Relaxed structures from a DFT study of atomic O adsorbed on bare wurtzite ZnO(10-10)

They can include metastable forms and reference structures, such as a clean host or a free molecule. Learned potentials proposed many of the starting structures, and made any amorphous part.

A slab (O65Zn64), relaxed in r2SCAN+rVV10 with the first 64 atoms held:
129
Lattice="12.9027 0 0 0 10.3924 0 0 0 26" pbc="T T F"
O 1.611 1.972 5
O 4.837 1.972 5
O 8.062 1.972 5
O 11.288 1.972 5
O 1.611 7.168 5
O 4.837 7.168 5
O 8.062 7.168 5
O 11.288 7.168 5
Zn 1.607 0.163 5.344
Zn 4.833 0.163 5.344
Zn 8.059 0.163 5.344
Zn 11.284 0.163 5.344
Zn 1.607 5.359 5.344
Zn 4.833 5.359 5.344
Zn 8.059 5.359 5.344
Zn 11.284 5.359 5.344
Zn 3.224 2.578 5.815
Zn 6.45 2.578 5.815
Zn 9.675 2.578 5.815
Zn 12.901 2.578 5.815
Zn 3.224 7.774 5.815
Zn 6.45 7.774 5.815
Zn 9.675 7.774 5.815
Zn 12.901 7.774 5.815
O 3.22 4.541 5.964
O 6.446 4.541 5.964
O 9.671 4.541 5.964
O 12.897 4.541 5.964
O 3.22 9.737 5.964
O 6.446 9.737 5.964
O 9.671 9.737 5.964
O 12.897 9.737 5.964
O 0.003 1.941 7.765
O 3.228 1.941 7.765
O 6.454 1.941 7.765
O 9.68 1.941 7.765
O 0.003 7.137 7.765
O 3.228 7.137 7.765
O 6.454 7.137 7.765
O 9.68 7.137 7.765
Zn -0.001 5.179 7.878
Zn 3.225 5.179 7.878
Zn 6.45 5.179 7.878
Zn 9.676 5.179 7.878
Zn -0.001 10.376 7.878
Zn 3.225 10.376 7.878
Zn 6.45 10.376 7.878
Zn 9.676 10.376 7.878
Zn 1.616 2.556 8.675
Zn 4.841 2.556 8.675
Zn 8.067 2.556 8.675
Zn 11.293 2.556 8.675
Zn 1.616 7.752 8.675
Zn 4.841 7.752 8.675
Zn 8.067 7.752 8.675
Zn 11.293 7.752 8.675
O 1.612 4.53 8.758
O 4.838 4.53 8.758
O 8.064 4.53 8.758
O 11.289 4.53 8.758
O 1.612 9.726 8.758
O 4.838 9.726 8.758
O 8.064 9.726 8.758
O 11.289 9.726 8.758
O 11.291 1.933 10.55
O 1.599 1.936 10.553
O 4.839 1.933 10.565
O 8.08 1.936 10.553
Zn 4.838 5.147 10.642
Zn 1.62 5.153 10.644
Zn 8.057 5.153 10.643
Zn 11.29 5.162 10.631
O 1.613 7.133 10.571
O 4.839 7.127 10.558
O 8.066 7.132 10.571
O 11.291 7.136 10.56
Zn 1.613 10.359 10.628
Zn 4.838 10.353 10.645
Zn 8.065 10.359 10.628
Zn 11.29 10.359 10.634
Zn 3.214 2.559 11.448
Zn 6.465 2.559 11.447
Zn 9.702 2.627 11.447
Zn 12.88 2.627 11.448
Zn 3.23 7.789 11.438
Zn 6.448 7.789 11.437
O 3.228 4.522 11.547
O 6.449 4.522 11.547
Zn 9.684 7.731 11.471
Zn 12.898 7.732 11.472
O 9.681 9.697 11.534
O 12.899 9.697 11.534
O 9.68 4.586 11.556
O 12.901 4.585 11.556
O 3.22 9.746 11.559
O 6.457 9.746 11.559
O 0.071 1.969 13.29
O 9.608 1.969 13.289
O 3.246 7.129 13.341
O 6.432 7.129 13.341
Zn 0.2 0.061 13.373
Zn 9.48 0.06 13.373
O 3.207 1.936 13.372
O 6.471 1.936 13.372
O 9.765 7.13 13.427
O 12.816 7.13 13.427
Zn 9.775 5.093 13.541
Zn 12.805 5.093 13.541
Zn 3.241 5.165 13.484
Zn 6.437 5.165 13.485
Zn 3.217 10.361 13.523
Zn 6.461 10.362 13.523
Zn 4.839 2.726 13.972
Zn 1.612 2.837 13.971
Zn 8.066 2.837 13.97
Zn 1.603 7.842 13.982
Zn 8.075 7.843 13.981
Zn 4.839 7.969 13.98
Zn 11.29 8.066 14.052
O 11.291 10.002 14.133
O 11.29 4.264 14.319
O 4.839 4.54 14.31
O 8.077 4.649 14.311
O 1.601 4.65 14.311
O 1.62 9.661 14.318
O 8.059 9.662 14.317
O 4.839 9.774 14.334
Zn 11.29 2.362 14.355
O 11.289 0.598 15.278

A slab (O65Zn64, net moment 2 μB), relaxed in r2SCAN+rVV10 with the first 64 atoms held:
129
Lattice="12.9027 0 0 0 10.3924 0 0 0 26" pbc="T T F"
O 1.611 1.972 5
O 4.837 1.972 5
O 8.062 1.972 5
O 11.288 1.972 5
O 1.611 7.168 5
O 4.837 7.168 5
O 8.062 7.168 5
O 11.288 7.168 5
Zn 1.607 0.163 5.344
Zn 4.833 0.163 5.344
Zn 8.059 0.163 5.344
Zn 11.284 0.163 5.344
Zn 1.607 5.359 5.344
Zn 4.833 5.359 5.344
Zn 8.059 5.359 5.344
Zn 11.284 5.359 5.344
Zn 3.224 2.578 5.815
Zn 6.45 2.578 5.815
Zn 9.675 2.578 5.815
Zn 12.901 2.578 5.815
Zn 3.224 7.774 5.815
Zn 6.45 7.774 5.815
Zn 9.675 7.774 5.815
Zn 12.901 7.774 5.815
O 3.22 4.541 5.964
O 6.446 4.541 5.964
O 9.671 4.541 5.964
O 12.897 4.541 5.964
O 3.22 9.737 5.964
O 6.446 9.737 5.964
O 9.671 9.737 5.964
O 12.897 9.737 5.964
O 0.003 1.941 7.765
O 3.228 1.941 7.765
O 6.454 1.941 7.765
O 9.68 1.941 7.765
O 0.003 7.137 7.765
O 3.228 7.137 7.765
O 6.454 7.137 7.765
O 9.68 7.137 7.765
Zn -0.001 5.179 7.878
Zn 3.225 5.179 7.878
Zn 6.45 5.179 7.878
Zn 9.676 5.179 7.878
Zn -0.001 10.376 7.878
Zn 3.225 10.376 7.878
Zn 6.45 10.376 7.878
Zn 9.676 10.376 7.878
Zn 1.616 2.556 8.675
Zn 4.841 2.556 8.675
Zn 8.067 2.556 8.675
Zn 11.293 2.556 8.675
Zn 1.616 7.752 8.675
Zn 4.841 7.752 8.675
Zn 8.067 7.752 8.675
Zn 11.293 7.752 8.675
O 1.612 4.53 8.758
O 4.838 4.53 8.758
O 8.064 4.53 8.758
O 11.289 4.53 8.758
O 1.612 9.726 8.758
O 4.838 9.726 8.758
O 8.064 9.726 8.758
O 11.289 9.726 8.758
O 1.633 1.918 10.532
O 11.273 1.918 10.532
O 4.815 1.951 10.589
O 8.091 1.951 10.589
Zn 4.837 5.146 10.64
Zn 8.067 5.146 10.64
Zn 1.636 5.155 10.633
Zn 11.268 5.155 10.633
O 1.63 7.126 10.553
O 4.842 7.125 10.558
O 8.063 7.125 10.558
O 11.275 7.126 10.553
Zn 4.829 10.37 10.639
Zn 8.075 10.37 10.639
Zn 1.592 10.345 10.655
Zn 11.312 10.345 10.655
Zn 0.002 2.606 11.366
Zn 6.453 2.579 11.445
Zn 0.001 7.748 11.427
Zn 3.232 7.786 11.439
Zn 6.453 7.781 11.432
Zn 9.674 7.786 11.439
Zn 3.175 2.553 11.533
Zn 9.731 2.554 11.533
O 3.235 4.518 11.539
O 6.452 4.54 11.55
O 9.669 4.518 11.539
O 0.001 4.555 11.485
O 6.452 9.741 11.538
O 0.001 9.689 11.559
O 3.226 9.742 11.559
O 9.678 9.742 11.56
O 0.001 1.883 13.131
O 0.001 7.044 13.319
O 3.24 7.089 13.338
O 9.665 7.089 13.338
O 6.453 1.948 13.375
Zn 0.001 5.066 13.44
O 6.453 7.132 13.353
O 3.137 1.954 13.46
O 9.768 1.954 13.46
Zn 3.209 5.114 13.477
Zn 9.696 5.114 13.477
Zn 6.452 5.164 13.484
Zn 3.193 10.386 13.508
Zn 6.452 10.375 13.477
Zn 9.711 10.386 13.508
Zn 0.001 0.003 13.554
Zn 1.599 7.869 13.938
Zn 11.306 7.869 13.938
Zn 4.799 2.717 13.984
Zn 8.106 2.717 13.984
Zn 4.826 7.946 13.951
Zn 8.079 7.946 13.951
O 1.613 4.499 14.248
O 11.292 4.499 14.248
O 4.843 4.541 14.29
O 8.062 4.541 14.29
O 1.611 9.669 14.282
O 11.294 9.67 14.282
O 4.833 9.759 14.278
O 8.072 9.759 14.278
Zn 1.452 2.609 14.354
Zn 11.453 2.609 14.354
O 0.001 1.95 15.473
